Relaxed structures: Pm-3m HoRh(100) on Pnma TiSi(110)

10 cells of HoRh(100) on 3 of TiSi(110), with [012] along [1-10]; the film is strained by −0.8% and −1.4% in the plane and +1.3% along its normal. The learned potential PET-MAD placed the film on the substrate, for up to three pairs of terminations. DFT then relaxed up to 6 Å on each side of the interface, with the rest of the substrate held and the rest of the film rigid, and the same atoms of each slab alone.

The interface (40 Ho, 40 Rh, 48 Si and 48 Ti atoms), relaxed in r2SCAN+rVV10:
176
Lattice="0 7.4433 0 -14.9643 0 0 0 0 40.32" pbc="T T F"
Si -13.129 0.611 7.456
Si -8.141 0.611 7.456
Si -3.152 0.611 7.456
Ti -10.615 0.014 8.073
Ti -5.627 0.014 8.073
Ti -0.639 0.014 8.073
Ti -14.362 2.746 8.574
Ti -9.374 2.746 8.574
Ti -4.386 2.746 8.574
Si -11.831 2.145 8.657
Si -6.843 2.145 8.657
Si -1.855 2.145 8.657
Si -14.331 5.261 8.927
Si -9.343 5.261 8.927
Si -4.355 5.261 8.927
Ti -11.873 4.509 9.585
Ti -6.884 4.509 9.585
Ti -1.896 4.509 9.585
Ti -13.111 7.362 9.984
Ti -8.123 7.362 9.984
Ti -3.135 7.362 9.984
Si -10.696 6.593 10.404
Si -5.708 6.593 10.404
Si -0.72 6.593 10.404
Si -13.149 2.371 10.708
Si -8.161 2.371 10.708
Si -3.172 2.371 10.708
Ti -10.604 1.622 11.082
Ti -5.616 1.622 11.082
Ti -0.628 1.622 11.082
Ti -14.319 4.509 11.523
Ti -9.331 4.509 11.523
Ti -4.343 4.509 11.523
Si -11.732 3.751 11.989
Si -6.744 3.751 11.989
Si -1.756 3.751 11.989
Si -14.239 6.955 12.256
Si -9.251 6.955 12.256
Si -4.263 6.955 12.256
Ti -11.835 6.202 12.676
Ti -6.847 6.202 12.676
Ti -1.859 6.202 12.676
Ti -13.11 1.627 13.128
Ti -8.121 1.627 13.128
Ti -3.133 1.627 13.128
Si -10.698 0.879 13.545
Si -5.71 0.879 13.545
Si -0.722 0.879 13.545
Si -13.192 4.101 13.824
Si -8.204 4.101 13.824
Si -3.216 4.101 13.824
Ti -10.616 3.353 14.241
Ti -5.627 3.353 14.241
Ti -0.639 3.353 14.241
Ti -14.332 6.232 14.707
Ti -9.338 6.231 14.706
Ti -4.348 6.237 14.71
Si -11.749 5.479 15.138
Si -6.755 5.458 15.134
Si -1.772 5.484 15.143
Si -14.253 1.264 15.415
Si -9.263 1.265 15.392
Si -4.255 1.268 15.405
Ti -11.84 0.521 15.803
Ti -6.844 0.488 15.842
Ti -1.846 0.529 15.854
Ti -13.095 3.389 16.302
Ti -8.135 3.36 16.341
Ti -3.141 3.429 16.352
Si -5.684 2.632 16.661
Si -0.719 2.669 16.705
Si -10.676 2.633 16.765
Si -8.19 5.829 16.955
Si -13.226 5.858 16.967
Si -3.214 5.911 16.972
Ti -5.618 5.039 17.403
Ti -10.615 5.119 17.425
Ti -0.667 5.122 17.438
Ti -9.386 0.476 17.792
Ti -14.368 0.561 17.914
Ti -4.352 0.554 17.877
Si -11.864 7.287 18.217
Si -6.719 7.109 18.34
Si -1.85 7.335 18.371
Si -14.296 3.085 18.579
Si -4.352 2.973 18.73
Ti -6.843 2.113 18.793
Ti -1.904 2.375 18.95
Si -9.329 2.847 18.86
Ti -11.928 2.241 19.004
Ti -12.957 5.151 19.397
Ti -8.248 5.189 19.39
Ti -3.129 5.364 19.395
Si -6.003 4.234 19.918
Si -10.441 6.575 19.918
Rh -8.142 0.161 20.122
Si -0.764 4.369 20.086
Rh -0.398 6.608 20.056
Rh -10.682 4.231 20.247
Rh -5.351 6.47 20.218
Rh -12.839 0.086 20.415
Rh -2.836 0.648 20.545
Rh -14.77 2.212 20.715
Rh -10.318 1.407 20.836
Rh -7.845 2.851 20.929
Rh -4.05 3.786 21.076
Ho -5.194 1.618 22.175
Ho -12.534 1.972 22.453
Ho -14.088 4.814 22.522
Ho -3.47 6.191 22.548
Ho -0.509 0.242 22.566
Ho -2 3.104 22.577
Ho -6.577 4.902 22.606
Ho -11.178 6.359 22.631
Ho -9.662 3.495 22.74
Ho -8.183 0.423 22.753
Rh -2.869 1.017 24.227
Rh -7.302 2.606 24.238
Rh -4.33 3.971 24.196
Rh -10.392 1.138 24.292
Rh -14.783 2.547 24.255
Rh -11.904 4.103 24.34
Rh -1.303 5.487 24.295
Rh -13.321 7.048 24.297
Rh -5.793 7.058 24.272
Rh -8.842 5.608 24.369
Ho -8.086 0.34 25.976
Ho -0.604 0.34 25.976
Ho -12.576 1.829 25.976
Ho -5.093 1.829 25.976
Ho -9.583 3.317 25.976
Ho -2.101 3.317 25.976
Ho -14.072 4.806 25.976
Ho -6.59 4.806 25.976
Ho -11.079 6.295 25.976
Ho -3.597 6.295 25.976
Rh -10.331 1.084 27.685
Rh -2.849 1.084 27.685
Rh -14.82 2.573 27.685
Rh -7.338 2.573 27.685
Rh -11.827 4.062 27.685
Rh -4.345 4.062 27.685
Rh -8.835 5.55 27.685
Rh -1.352 5.55 27.685
Rh -13.324 7.039 27.685
Rh -5.842 7.039 27.685
Ho -8.089 0.341 29.412
Ho -0.607 0.341 29.412
Ho -12.579 1.83 29.412
Ho -5.097 1.83 29.412
Ho -9.586 3.318 29.412
Ho -2.104 3.318 29.412
Ho -14.075 4.807 29.412
Ho -6.593 4.807 29.412
Ho -11.082 6.296 29.412
Ho -3.6 6.296 29.412
Rh -10.329 1.081 31.222
Rh -2.847 1.081 31.222
Rh -14.819 2.569 31.222
Rh -7.337 2.569 31.222
Rh -11.826 4.058 31.222
Rh -4.344 4.058 31.222
Rh -8.833 5.547 31.222
Rh -1.351 5.547 31.222
Rh -13.322 7.035 31.222
Rh -5.84 7.035 31.222
Ho -8.088 0.337 32.828
Ho -0.606 0.337 32.828
Ho -12.578 1.826 32.828
Ho -5.095 1.826 32.828
Ho -9.585 3.315 32.828
Ho -2.103 3.315 32.828
Ho -14.074 4.803 32.828
Ho -6.592 4.803 32.828
Ho -11.081 6.292 32.828
Ho -3.599 6.292 32.828

The strained slab of Pm-3m HoRh(100) alone (40 Ho and 40 Rh atoms), relaxed in r2SCAN+rVV10:
80
Lattice="0 7.4433 0 -14.9643 0 0 0 0 25.6" pbc="T T F"
Rh -10.319 1.072 7.108
Rh -2.837 1.072 7.108
Rh -14.808 2.561 7.108
Rh -7.326 2.561 7.108
Rh -11.816 4.049 7.108
Rh -4.333 4.049 7.108
Rh -8.823 5.538 7.108
Rh -1.341 5.538 7.108
Rh -13.312 7.027 7.108
Rh -5.83 7.027 7.108
Ho -8.075 0.328 8.411
Ho -0.592 0.328 8.411
Ho -12.564 1.817 8.411
Ho -5.082 1.817 8.411
Ho -9.571 3.305 8.411
Ho -2.089 3.305 8.411
Ho -14.06 4.794 8.411
Ho -6.578 4.794 8.411
Ho -11.067 6.283 8.411
Ho -3.585 6.283 8.411
Rh -10.319 1.073 10.174
Rh -2.837 1.073 10.174
Rh -14.808 2.562 10.174
Rh -7.326 2.562 10.174
Rh -11.815 4.05 10.174
Rh -4.333 4.05 10.174
Rh -8.822 5.539 10.174
Rh -1.34 5.539 10.174
Rh -13.312 7.028 10.174
Rh -5.83 7.028 10.174
Ho -8.074 0.329 11.8
Ho -0.592 0.329 11.8
Ho -12.563 1.818 11.8
Ho -5.081 1.818 11.8
Ho -9.57 3.307 11.8
Ho -2.088 3.307 11.8
Ho -14.06 4.795 11.8
Ho -6.577 4.795 11.8
Ho -11.067 6.284 11.8
Ho -3.585 6.284 11.8
Rh -10.319 1.074 13.509
Rh -2.836 1.074 13.509
Rh -14.808 2.562 13.509
Rh -7.326 2.562 13.509
Rh -11.815 4.051 13.509
Rh -4.333 4.051 13.509
Rh -8.822 5.54 13.509
Rh -1.34 5.54 13.509
Rh -13.311 7.028 13.509
Rh -5.829 7.028 13.509
Ho -8.077 0.33 15.236
Ho -0.595 0.33 15.236
Ho -12.566 1.819 15.236
Ho -5.084 1.819 15.236
Ho -9.574 3.308 15.236
Ho -2.091 3.308 15.236
Ho -14.063 4.796 15.236
Ho -6.581 4.796 15.236
Ho -11.07 6.285 15.236
Ho -3.588 6.285 15.236
Rh -10.317 1.07 17.046
Rh -2.835 1.07 17.046
Rh -14.806 2.559 17.046
Rh -7.324 2.559 17.046
Rh -11.813 4.047 17.046
Rh -4.331 4.047 17.046
Rh -8.821 5.536 17.046
Rh -1.339 5.536 17.046
Rh -13.31 7.025 17.046
Rh -5.828 7.025 17.046
Ho -8.076 0.327 18.652
Ho -0.594 0.327 18.652
Ho -12.565 1.815 18.652
Ho -5.083 1.815 18.652
Ho -9.572 3.304 18.652
Ho -2.09 3.304 18.652
Ho -14.062 4.793 18.652
Ho -6.579 4.793 18.652
Ho -11.069 6.281 18.652
Ho -3.587 6.281 18.652

The interface (40 Ho, 40 Rh, 48 Si and 48 Ti atoms), relaxed in r2SCAN+rVV10:
176
Lattice="0 7.4433 0 -14.9643 0 0 0 0 38.4" pbc="T T F"
Si -10.524 4.837 6.822
Si -5.536 4.837 6.822
Si -0.548 4.837 6.822
Ti -13.018 5.649 6.751
Ti -8.03 5.649 6.751
Ti -3.042 5.649 6.751
Si -13.182 0.673 7.047
Si -8.194 0.673 7.047
Si -3.206 0.673 7.047
Ti -10.599 7.326 7.701
Ti -5.611 7.326 7.701
Ti -0.623 7.326 7.701
Ti -14.327 2.788 8.128
Ti -9.339 2.788 8.128
Ti -4.351 2.788 8.128
Si -11.782 2.088 8.298
Si -6.794 2.088 8.298
Si -1.806 2.088 8.298
Si -14.282 5.229 8.811
Si -9.294 5.229 8.811
Si -4.306 5.229 8.811
Ti -11.848 4.489 9.185
Ti -6.86 4.489 9.185
Ti -1.872 4.489 9.185
Ti -13.114 7.371 9.629
Ti -8.126 7.371 9.629
Ti -3.138 7.371 9.629
Si -10.722 6.614 10.092
Si -5.734 6.614 10.092
Si -0.746 6.614 10.092
Si -13.161 2.362 10.326
Si -8.173 2.362 10.326
Si -3.185 2.362 10.326
Ti -10.61 1.622 10.73
Ti -5.622 1.622 10.73
Ti -0.634 1.622 10.73
Ti -14.329 4.475 11.237
Ti -9.341 4.475 11.237
Ti -4.353 4.475 11.237
Si -11.75 3.738 11.633
Si -6.762 3.738 11.633
Si -1.774 3.738 11.633
Si -14.242 6.939 11.903
Si -9.254 6.939 11.903
Si -4.266 6.939 11.903
Ti -11.831 6.191 12.321
Ti -6.843 6.191 12.321
Ti -1.855 6.191 12.321
Ti -13.11 1.627 12.791
Ti -8.121 1.627 12.791
Ti -3.133 1.627 12.791
Si -10.691 0.876 13.239
Si -5.716 0.859 13.195
Si -0.712 0.863 13.256
Si -13.187 4.09 13.517
Si -8.211 4.089 13.47
Si -3.214 4.075 13.489
Ti -10.611 3.338 13.919
Ti -5.621 3.324 13.862
Ti -0.641 3.324 13.948
Ti -9.354 6.227 14.342
Ti -14.328 6.228 14.402
Ti -4.347 6.198 14.374
Si -6.748 5.459 14.721
Si -11.754 5.497 14.806
Si -1.801 5.457 14.786
Si -4.239 1.21 14.997
Si -9.215 1.228 15.104
Si -14.222 1.251 15.131
Ti -1.848 0.434 15.633
Ti -11.778 0.531 15.625
Ti -6.795 0.454 15.554
Ti -3.144 3.291 15.921
Ti -8.09 3.412 15.887
Ti -13.1 3.407 15.985
Si -5.657 2.597 16.276
Si -10.529 2.668 16.423
Si -0.719 2.617 16.464
Si -8.159 5.918 16.524
Si -3.268 5.71 16.701
Si -13.124 5.978 16.68
Ti -0.527 5.155 16.935
Ti -5.739 4.98 16.96
Ti -10.575 5.14 17.044
Ti -4.288 0.578 17.391
Ti -9.426 0.436 17.603
Ti -14.411 0.565 17.625
Si -6.51 7.052 18.198
Ti -7.072 2.147 18.262
Si -2.002 6.815 18.341
Si -4.421 3.094 18.393
Si -11.896 7.265 18.358
Ti -11.883 2.666 18.453
Rh -2.284 4.27 18.55
Ti -2.052 1.881 18.566
Si -14.623 3.113 18.591
Rh -9.339 2.971 18.712
Rh -13.086 4.877 18.727
Si -8.357 5.152 18.704
Rh -4.319 5.945 19.07
Rh -10.544 5.713 19.597
Rh -6.462 4.06 19.667
Rh -5.193 1.231 19.812
Rh -8.08 7.352 19.881
Rh -0.565 0.12 19.988
Rh -12.982 1.33 20.012
Ho -10.388 0.704 21.133
Ho -1.254 5.143 21.052
Ho -4.147 3.571 21.304
Ho -13.237 6.499 21.316
Ho -2.962 0.434 21.354
Ho -11.913 3.632 21.381
Ho -5.908 6.4 21.372
Ho -7.352 2.082 21.474
Ho -0.075 2.235 21.504
Ho -8.866 4.926 21.513
Rh -5.111 1.295 23.043
Rh -0.616 7.268 23.042
Rh -12.642 1.339 23.05
Rh -9.665 2.763 23.133
Rh -2.179 2.803 23.125
Rh -6.548 4.255 23.096
Rh -14.114 4.36 23.099
Rh -3.561 5.749 23.066
Rh -11.093 5.829 23.055
Rh -8.144 7.263 23.061
Ho -10.358 0.567 24.758
Ho -2.876 0.567 24.758
Ho -14.848 2.055 24.758
Ho -7.365 2.055 24.758
Ho -11.855 3.544 24.758
Ho -4.373 3.544 24.758
Ho -8.862 5.032 24.758
Ho -1.38 5.032 24.758
Ho -13.351 6.521 24.758
Ho -5.869 6.521 24.758
Rh -12.603 1.311 26.467
Rh -5.121 1.311 26.467
Rh -9.61 2.8 26.467
Rh -2.128 2.8 26.467
Rh -14.099 4.288 26.467
Rh -6.617 4.288 26.467
Rh -11.107 5.777 26.467
Rh -3.624 5.777 26.467
Rh -8.114 7.266 26.467
Rh -0.632 7.266 26.467
Ho -10.362 0.567 28.194
Ho -2.88 0.567 28.194
Ho -14.851 2.056 28.194
Ho -7.369 2.056 28.194
Ho -11.858 3.545 28.194
Ho -4.376 3.545 28.194
Ho -8.865 5.033 28.194
Ho -1.383 5.033 28.194
Ho -13.354 6.522 28.194
Ho -5.872 6.522 28.194
Rh -12.601 1.307 30.004
Rh -5.119 1.307 30.004
Rh -9.609 2.796 30.004
Rh -2.127 2.796 30.004
Rh -14.098 4.285 30.004
Rh -6.616 4.285 30.004
Rh -11.105 5.773 30.004
Rh -3.623 5.773 30.004
Rh -8.112 7.262 30.004
Rh -0.63 7.262 30.004
Ho -10.36 0.564 31.61
Ho -2.878 0.564 31.61
Ho -14.85 2.052 31.61
Ho -7.367 2.052 31.61
Ho -11.857 3.541 31.61
Ho -4.375 3.541 31.61
Ho -8.864 5.03 31.61
Ho -1.382 5.03 31.61
Ho -13.353 6.518 31.61
Ho -5.871 6.518 31.61
